Relaxed surfaces of Na2Sn2S3 (I213)

Miller indices refer to the conventional cell with roughly a = 8.8 Å. A slab's termination, or an adsorbate's site, needn't be the most stable one. Unless it was free, the lattice is the bulk crystal's, which may come from another functional.

A (110) slab (16 Na, 24 S and 16 Sn atoms), relaxed in r2SCAN+rVV10 with the first 22 atoms held:
56
Lattice="7.6064 0 0 -2.5355 14.3428 0 0 0 27.2412" pbc="T T F"
Na 4.073 4.997 11.407
Na -0.998 12.169 11.407
Sn 1.984 1.793 12.068
Na 5.53 1.793 12.068
Na 0.459 8.964 12.068
Sn 4.519 8.964 12.068
Sn 0.184 5.119 12.518
Sn 2.719 12.29 12.518
S 5.86 6.833 12.655
S 0.789 14.004 12.655
S 3.324 3.367 13.621
S -1.747 10.538 13.621
S 6.818 2.132 14.587
S 1.747 9.303 14.587
Sn 2.719 6.911 14.723
Sn -2.352 14.083 14.723
Na 4.073 0.763 15.173
Sn 5.255 4.106 15.173
Na -0.998 7.934 15.173
Sn 0.184 11.277 15.173
Na 1.537 3.204 15.834
Na 4.073 10.376 15.834
S 5.951 0.485 7.964
Sn 5.349 3.008 8.409
S -0.904 12.887 8.428
Sn 0.105 10.598 8.491
S 4.213 5.95 8.553
Na 4.117 11.853 9.022
Na 1.808 4.457 9.13
Sn 3.012 7.933 9.112
Sn 0.391 0.643 9.336
Na 1.384 14.023 9.667
Na -1.075 6.752 9.75
S 5.745 9.525 9.864
S 3.465 2.488 10.039
S -0.65 3.788 10.426
S 1.731 11.053 10.425
S 1.564 6.683 10.924
S 4.39 13.787 11.384
S 3.308 13.111 16.022
S 0.783 6.064 16.33
S 1.853 0.408 16.693
S 4.304 7.222 16.712
S -0.853 10.144 17.259
S 4.469 3.068 17.444
Na 1.442 8.642 17.433
Na 6.777 1.311 17.689
Sn -0.836 5.088 18.099
Na 2.886 5.249 18.134
Na -1.318 12.59 18.456
Sn 2.555 12.759 18.618
Sn 5.153 8.732 18.698
S 3.19 10.219 18.663
Sn 2.691 1.557 18.777
S 0.841 3.404 18.804
S 4.324 13.886 19.732

A (100) slab (12 Na, 18 S and 12 Sn atoms), relaxed in r2SCAN+rVV10 with the first 16 atoms held:
42
Lattice="8.7831 0 0 0 8.7831 0 0 0 27.9947" pbc="T T F"
S 5.221 0 11.802
S 3.562 4.392 11.802
Na 2.663 1.729 12.269
Na 6.12 2.663 12.269
S 0 2.196 13.168
Sn 0.318 4.71 13.679
Sn 8.465 8.465 13.679
S 6.587 5.221 13.997
S 2.196 7.953 13.997
Sn 4.073 4.71 14.316
Sn 4.71 8.465 14.316
S 4.392 2.196 14.827
Na 1.729 1.729 15.726
Na 7.054 2.663 15.726
S 7.953 0 16.193
S 0.83 4.392 16.193
S 0.532 4.837 7.236
Na 6.848 5.737 7.8
Na 1.725 7.119 8.025
S 4.369 6.595 8.721
Sn 4.663 0.281 9.309
Sn 4.081 4.047 9.282
Sn 0.363 4.149 9.523
S 2.157 0.82 9.639
S 6.548 3.627 9.72
Sn 8.516 0.485 10.306
S 8.669 6.789 10.337
Na 6.12 6.069 11.301
Na 2.584 6.997 11.335
Na 7.055 6.069 16.694
Na 1.808 6.997 16.659
Sn 4.659 0.485 17.689
S 4.506 6.789 17.658
S 6.627 3.627 18.275
S 2.234 0.82 18.356
Sn 4.029 4.149 18.471
Sn 8.512 0.281 18.686
Sn 0.311 4.047 18.713
S 0.023 6.595 19.274
Na 2.666 7.119 19.969
Na 6.327 5.737 20.195
S 3.859 4.837 20.759

A (110) slab (8 Na, 12 S and 8 Sn atoms), relaxed in r2SCAN+rVV10 with the first 11 atoms held:
28
Lattice="7.6064 0 0 -2.5355 7.1714 0 0 0 26.2752" pbc="T T F"
S -1.747 6.614 11.102
Na 1.537 2.174 11.407
Sn 5.255 1.273 12.068
Na 4.073 4.616 12.068
Sn 0.184 5.639 12.518
S -0.789 3.247 12.655
S 3.324 2.012 13.621
S 3.324 5.717 14.587
Sn 0.184 0.26 14.723
Sn 1.984 3.586 15.173
Na 5.53 3.586 15.173
S -0.893 5.751 7.423
Sn 5.028 6.968 8.538
S 0.874 2.243 8.638
Sn 2.672 3.918 8.617
Na 3.329 0.171 8.79
Na -0.975 4.029 9.504
S 4.366 2.446 10.018
S 1.853 5.368 10.669
Na 3.922 0.237 15.684
S -1.055 5.88 16.466
S 6.94 1.612 16.811
S 3.411 2.946 17.347
Na 3.976 5.694 17.44
Sn 0.549 4.531 17.863
Na 1.766 0.89 18.171
Sn 5.27 1.866 18.725
S 1.76 6.667 18.682

A (211) slab (12 Na, 18 S and 12 Sn atoms), relaxed in r2SCAN+rVV10 with the first 17 atoms held:
42
Lattice="7.6064 0 0 0 12.4212 0 0 0 26.4358" pbc="T T F"
S 6.818 1.553 11.297
S 3.324 4.658 11.735
Sn 5.255 11.971 11.776
Na 1.537 6.871 11.897
S 0.789 9.903 11.854
S 4.282 8.35 12.073
S 3.324 0.966 12.751
S 6.818 5.624 12.97
Sn 1.984 3.105 13.309
Na 5.53 3.105 13.309
Sn 2.719 9.766 13.569
Na 6.608 8.655 13.69
Na 4.073 6.211 14.339
Sn 0.184 0 14.581
S 1.747 7.763 14.882
S 5.86 10.869 15.32
Sn 0.184 5.76 15.361
Sn 2.828 0.148 7.494
S 1.039 10.934 8.316
Na 7.016 0.731 8.633
S 1.941 2.363 8.665
S 1.636 7.007 9.187
S 4.548 11.941 9.246
Sn 7.551 8.916 9.548
Na 3.291 9.394 9.582
Sn 1.096 4.415 9.943
Na 4.213 2.302 10.268
Na 1.504 0.016 10.845
Sn 5.289 6.297 11.004
S 3.424 3.69 15.388
Na 3.982 0.534 15.49
S 6.954 2.159 15.699
S 5.904 7.223 16.323
Sn 4.313 9.259 16.671
Na 0.275 9.272 16.764
S 1.628 11.784 16.824
Na 1.767 2.291 17.152
Sn 5.289 3.512 17.157
Na 6.457 12.341 17.777
S 4.238 1.576 18.415
S 4.958 10.264 18.892
Sn 3.005 11.858 19.121

A (321) slab (20 Na, 30 S and 20 Sn atoms), relaxed in r2SCAN+rVV10 with the first 28 atoms held:
70
Lattice="7.6064 0 0 -2.5355 18.9737 0 0 0 27.408" pbc="T T F"
Sn -0.552 6.099 11.442
Na 2.994 6.099 11.442
S 4.282 17.152 11.52
S 4.282 8.636 11.585
Sn 2.719 15.094 11.612
Sn 5.255 2.809 12.105
S 3.324 1.144 12.537
S 0.789 16.301 12.837
Na 4.073 11.477 12.865
Na 1.537 8.953 13.04
Sn 0.184 12.59 12.956
Na 1.537 3.287 13.115
S 4.282 4.706 13.567
S 0.789 6.272 13.646
Sn -0.552 18.296 13.789
Na 2.994 18.296 13.789
S 6.818 1.86 13.932
S -0.789 10.375 13.867
Sn 5.255 8.318 13.959
Sn 5.255 15.006 14.452
S 3.324 13.342 14.884
Na 6.608 4.7 15.212
S 3.324 9.524 15.185
Sn 2.719 5.814 15.303
Na 4.073 2.177 15.388
Na 1.537 15.484 15.462
S 4.282 16.903 15.915
S 0.789 18.469 15.993
Sn 0.308 16.216 7.428
S -1.619 14.48 7.725
Na 4.357 16.863 8.344
S 6.037 0.527 8.682
Na 6.361 3.195 8.694
Sn 4.306 13.089 8.953
S 2.193 15.083 9.041
S -0.559 17.81 9.089
Sn 2.61 2.979 9.247
Na 0.364 12.999 9.197
S 4.256 4.676 9.47
Sn 2.672 9.492 9.795
S 0.695 7.999 10.266
Sn 0.178 0.354 10.384
S 0.688 4.028 10.537
Na 1.723 18.366 10.483
Na -0.999 10.039 10.95
Na -1.1 15.684 10.881
S 5.814 12.863 11.062
S 1.738 11.504 11.158
Na 5.51 11.503 16.132
S -0.747 14.002 16.097
Sn 2.005 11.529 16.201
S 1.746 3.615 16.277
Sn 0.049 1.625 16.354
Sn 0.348 8.377 16.964
S 5.94 6.648 17.218
Na -0.887 16.696 17.446
S 5.763 3.004 17.496
Sn 2.654 17.905 17.683
Na 4.185 8.736 17.776
Na 3.955 14.259 17.814
Sn 4.293 4.964 18.08
Na 0.388 5.033 18.313
S -0.73 10.393 18.341
S 3.359 11.423 18.428
Sn 0.371 13.444 18.368
S 1.624 15.752 18.481
S 1.841 7.408 18.687
Na 1.52 9.886 19.802
S -1.655 13.914 19.767
Sn 5.297 11.497 20.096

A (332) slab (24 Na, 36 S and 24 Sn atoms), relaxed in r2SCAN+rVV10 with the first 34 atoms held:
84
Lattice="12.4212 0 0 0 14.5651 0 0 0 27.8064" pbc="T T F"
S 11.455 5.708 11.761
Sn 6.661 10.881 11.834
Na 5.55 3.733 11.897
S 0.587 12.829 12.104
S 2.519 3.06 12.229
S 10.869 1.413 12.52
S 10.282 10.181 12.572
S 1.553 9.18 12.749
Sn 2.655 5.584 12.77
Na 6.211 7.142 12.774
Na 9.976 13.001 12.834
Sn 9.316 4.816 12.906
Na 3.105 11.875 13.033
Sn 6.211 14.469 13.028
S 5.245 9.681 13.633
Sn 0.45 0.288 13.707
Na 11.761 7.705 13.77
S 6.797 2.236 13.976
S 8.729 7.032 14.101
S 4.658 5.385 14.393
S 4.071 14.153 14.445
Sn 8.866 9.557 14.643
Na 0 11.114 14.647
S 7.763 13.153 14.621
Na 3.766 2.409 14.706
Sn 3.105 8.789 14.779
Na 9.316 1.282 14.905
Sn 0 3.876 14.9
S 11.455 13.653 15.506
Sn 6.661 4.26 15.579
Na 5.55 11.677 15.643
S 0.587 6.209 15.849
S 2.519 11.005 15.974
S 10.869 9.357 16.265
Sn 0.036 2.438 7.53
S 0.672 4.865 8.52
S 10.287 2.175 8.778
S 1.439 1.125 9.153
Na 3.156 3.613 9.313
Na 10.124 4.79 9.301
Sn 6.202 6.567 9.3
Na 6.237 13.796 9.434
S 5.215 1.757 9.94
Na 11.559 14.338 10.022
Sn 0.862 6.679 10.135
S 6.811 8.771 10.28
S 8.791 13.6 10.421
S 3.927 6.264 10.611
Sn 8.784 1.459 10.807
S 4.709 11.956 10.786
Na 0.041 3.02 10.912
S 7.781 5.254 10.863
Na 3.938 9.205 10.935
Sn 3.237 0.751 10.997
Sn 12.417 10.537 11.223
Na 9.201 7.892 11.315
S 10.242 3.585 16.188
Na 6.236 0.597 16.491
Na 10.022 6.346 16.507
S 1.405 2.542 16.641
Sn 9.297 12.913 16.603
Sn 2.835 13.497 16.562
Na 3.092 5.286 16.725
Sn 6.365 7.651 16.88
S 5.057 3.075 17.36
Sn 0.457 8.247 17.359
Na 11.51 1.173 17.452
S 8.76 0.519 17.841
S 6.905 10.03 17.756
Sn 8.597 3.141 18.135
S 4.997 13.155 18.101
S 4.138 7.491 18.231
Na 4.1 10.306 18.219
Na 12.356 4.527 18.337
S 7.974 6.332 18.518
Sn 2.997 2.31 18.607
Na 9.347 8.898 18.58
Sn 7.18 12.298 18.907
Na 5.41 5.146 19.222
S 11.605 7.132 19.335
S 2.424 4.615 19.742
S 10.322 3.493 19.942
Sn 2.237 7.059 19.945
Sn 9.664 5.849 20.518

A (312) slab (20 Na, 30 S and 20 Sn atoms), relaxed in r2SCAN+rVV10 with the first 28 atoms held:
70
Lattice="7.6064 0 0 2.5355 18.9737 0 0 0 27.0676" pbc="T T F"
Sn 2.719 13.366 11.612
Sn 5.255 2.995 11.782
S 6.818 9.186 11.807
Na 6.608 12.298 11.941
Sn 7.79 16.165 12.105
S 0.789 0.979 12.25
S 3.324 4.57 12.472
Sn 1.984 6.776 12.615
Na 5.53 6.776 12.615
S 6.818 18.469 12.759
Na 4.073 16.984 12.865
Na 4.073 10.02 13.04
S 5.86 14.78 13.124
S 1.747 11.648 13.281
Sn 2.719 1.169 13.959
Sn 7.79 9.771 14.13
S 9.353 15.962 14.154
Na 6.608 0.101 14.288
Sn 7.79 3.968 14.452
S 3.324 7.755 14.598
S 5.86 11.346 14.819
Sn 4.519 13.553 14.963
Na 8.065 13.553 14.963
S 6.818 6.272 15.106
Na 4.073 4.786 15.212
Na 6.608 16.797 15.388
S 5.86 2.583 15.471
S 4.282 18.424 15.628
Sn 2.674 2.689 7.488
S 1.731 5.049 8.173
Na 6.774 3.447 8.342
S 0.822 1.331 8.474
S 7.024 17.042 8.573
Na 9.171 15.393 8.732
Sn 5.589 15.305 9.319
S 4.355 2.494 9.419
Sn 8.137 6.761 9.55
Na 3.999 5.449 9.741
Sn 5.248 9.434 9.774
S 8.431 13.152 10.029
S 3.544 16.718 10.143
Na 5.626 18.905 10.053
Sn 9.715 18.843 10.216
Na 1.593 10.457 10.532
S 4.313 11.593 10.477
Na 1.477 3.219 10.746
S 6.671 5.026 10.728
S 3.215 7.985 10.687
Sn 5.366 8.1 16.198
Sn 2.847 16.388 16.423
S 1.859 4.051 16.556
Na 1.454 6.985 16.554
Sn 2.535 10.96 16.946
S 5.787 14.486 17.1
S 8.354 17.508 17.416
Na 1.251 1.423 17.475
Na 6.565 11.618 17.541
S 9.172 13.372 17.535
Sn 5.095 1.371 17.759
Na 6.844 4.533 17.871
S 8.113 9.293 17.854
S 4.67 6.514 18.197
Sn 7.675 15.233 18.609
S 4.171 10.727 18.765
Sn 2.818 4.618 18.864
Na 3.909 13.478 18.876
S 6.846 2.099 19.156
Na 2.843 8.391 19.402
S 0.977 6.182 19.628
Sn 6.79 7.981 19.587

A (310) slab (16 Na, 24 S and 16 Sn atoms), relaxed in r2SCAN+rVV10 with the first 22 atoms held:
56
Lattice="8.7831 0 0 -4.3916 13.8873 0 0 0 27.0123" pbc="T T F"
Na 2.663 3.871 11.281
S 2.196 6.681 11.27
S 0 2.87 11.44
Sn 4.71 10.908 11.469
Sn -0.318 11.513 11.67
Na 6.12 3.575 12.167
S -3.562 13.193 12.566
Na 1.729 8.923 12.965
Sn 4.073 0.986 13.462
Sn 0.318 1.59 13.663
S 4.392 9.628 13.692
S 6.587 5.817 13.862
Na -1.729 8.628 13.851
S 6.587 1.126 14.047
S 3.562 3.472 13.955
Na 2.663 12.203 14.058
Sn 0.318 5.354 14.246
S 0 11.203 14.217
Sn 4.073 5.958 14.448
Na -2.663 11.908 14.944
S 0.83 7.638 15.343
Na 6.12 3.368 15.742
Na 6.317 6.128 7.689
S -0.063 7.316 8.172
Na 2.409 6.029 8.263
S 2.298 3.316 8.408
S 4.35 8.068 8.358
S 8.709 0.16 8.581
Sn 4.71 2.644 8.721
Na -2.009 9.274 8.699
Sn -0.117 2.528 8.775
Na 1.879 9.08 9.296
S 5.344 4.829 9.888
Na 2.01 0.42 10.25
Sn -0.308 6.592 10.555
Sn 4.659 7.204 10.691
Na 7.152 0.129 10.824
S 4.541 1.286 10.921
S 2.19 11.247 11.092
S -0.92 9.106 11.254
Sn 4.116 9.622 16.258
Sn 0.206 9.933 16.416
S 2.695 0.137 16.512
Na 2.846 2.98 16.63
S 3.745 12.225 16.601
Sn 0.318 0.614 16.725
S -0.148 4.338 16.679
Na -1.823 6.622 16.659
Sn 0.858 13.754 16.692
S -2.227 9.325 16.775
S 4.444 5.525 17.016
Na 1.837 6.049 17.664
S 5.665 1.942 17.997
Sn -0.083 2.888 18.755
Sn 4.736 4.072 19.169
S 2.277 3.625 19.358

A (111) slab (20 Na, 30 S and 20 Sn atoms), relaxed in r2SCAN+rVV10 with the first 28 atoms held:
70
Lattice="12.4212 0 0 6.2106 10.7571 0 0 0 28.2327" pbc="T T F"
Na 5.55 0.381 12.034
Na 9.316 4.616 12.034
Na 3.766 5.76 12.034
S 11.455 2.351 12.244
S 17.079 8.745 12.244
S 8.729 10.418 12.244
Sn 12.421 7.171 12.481
Sn 9.316 1.273 13.216
Sn 2.655 2.053 13.216
Sn 6.661 7.431 13.216
Na 6.211 3.586 13.491
S 13.974 5.598 13.821
S 10.282 6.614 13.821
S 13.008 9.303 13.821
Na 11.761 3.967 14.57
Na 15.526 8.202 14.57
Na 9.976 9.346 14.57
S 4.658 1.574 14.779
S 8.729 3.247 14.779
S 5.245 5.936 14.779
Sn 0 0 15.016
Sn 6.661 0.26 15.752
Sn 3.105 4.859 15.752
Sn 8.866 5.639 15.752
Na 12.421 7.171 16.027
S 13.008 2.132 16.357
S 7.763 9.183 16.357
S 16.492 10.199 16.357
Sn 0 0 7.633
S 13.213 2.086 8.847
Na 12.421 7.171 8.773
S 7.621 9.028 8.847
S 16.429 10.4 8.847
Na 3.172 0.811 9.511
Na 10.133 2.342 9.511
Na 5.327 7.604 9.511
S 10.892 5.119 9.786
S 14.963 6.873 9.786
S 11.408 9.522 9.786
Sn 6.211 3.586 10.048
Sn 12.877 3.927 10.61
Sn 9.384 8.399 10.61
Sn 15.003 9.188 10.61
Na 0 0 10.958
S 7.789 2.054 11.325
S 4.094 2.985 11.325
S 6.748 5.719 11.325
Na 3.098 1.156 17.015
Na 9.871 2.105 17.015
Na 5.662 7.496 17.015
Sn 6.211 3.586 17.375
S 10.893 5.164 17.463
S 14.924 6.852 17.463
S 11.447 9.498 17.463
Sn 12.689 3.651 18.339
Sn 9.238 8.7 18.339
Sn 15.336 9.164 18.339
Na 0 0 18.445
S 7.658 1.977 18.855
S 4.094 3.136 18.855
S 6.879 5.644 18.855
Na 5.297 0.652 19.485
Na 9.208 4.261 19.485
Na 4.127 5.843 19.485
S 2.441 0.021 19.842
S 11.182 2.103 19.842
S 5.009 8.633 19.842
Sn 9.171 0.747 20.44
Sn 2.272 2.441 20.44
Sn 7.189 7.569 20.44

A (301) slab (16 Na, 24 S and 16 Sn atoms), relaxed in r2SCAN+rVV10 with the first 25 atoms held:
56
Lattice="8.7831 0 0 4.3916 13.8873 0 0 0 25.4369" pbc="T T F"
Sn 4.71 7.346 10.68
S 8.783 4.598 10.975
S 10.979 7.731 11.144
Na 7.054 13.297 11.177
Sn 8.465 7.145 11.285
Na 6.12 0.295 11.473
S 3.562 2.083 11.576
Na 6.12 3.871 11.68
Sn 4.073 10.908 11.868
Na 2.663 4.757 11.975
S 6.587 10.323 12.008
S 4.392 13.455 12.178
Sn 9.102 10.707 12.472
S 5.221 6.249 12.965
Sn 9.102 1.792 13.458
S 8.783 12.931 13.752
S 6.587 2.176 13.922
Na 2.663 7.742 13.955
Sn 4.073 1.59 14.062
Na 6.12 8.628 14.25
S 3.562 10.415 14.354
Na 6.12 12.203 14.457
Sn 8.465 5.354 14.645
S 2.196 4.768 14.786
Na 11.446 13.089 14.753
S 8.986 4.026 7.176
Sn 9.587 13.169 8.026
Sn 4.633 13.306 7.99
Na 6.944 5.542 8.154
S 7.126 13.733 8.405
Na 10.39 5.891 8.711
S 5.96 1.536 8.887
S 8.269 7.857 8.894
S 4.409 11.085 8.908
Sn 3.603 2.548 9.067
Sn 9.04 2.704 9.109
Na 10.697 9.562 9.076
Na 7.026 10.274 9.239
S 4.464 5.153 9.433
S 9.62 11.766 10.268
Sn 4.673 5.209 15.228
S 8.928 7.911 15.335
Sn 9.113 10.382 15.77
S 0.775 0.466 15.887
S 4.331 7.466 16.639
S 6.717 10.501 16.608
Na 6.542 2.598 16.789
Na 1.517 2.983 16.835
Sn 4.214 10.032 16.753
S 8.197 4.829 17.11
Na 10.561 6.389 17.101
Na 7.007 7.356 17.339
S 10.659 13.656 17.328
S 3.99 2.631 17.899
Sn 4.233 13.205 17.92
Sn 3.82 0.279 18.017
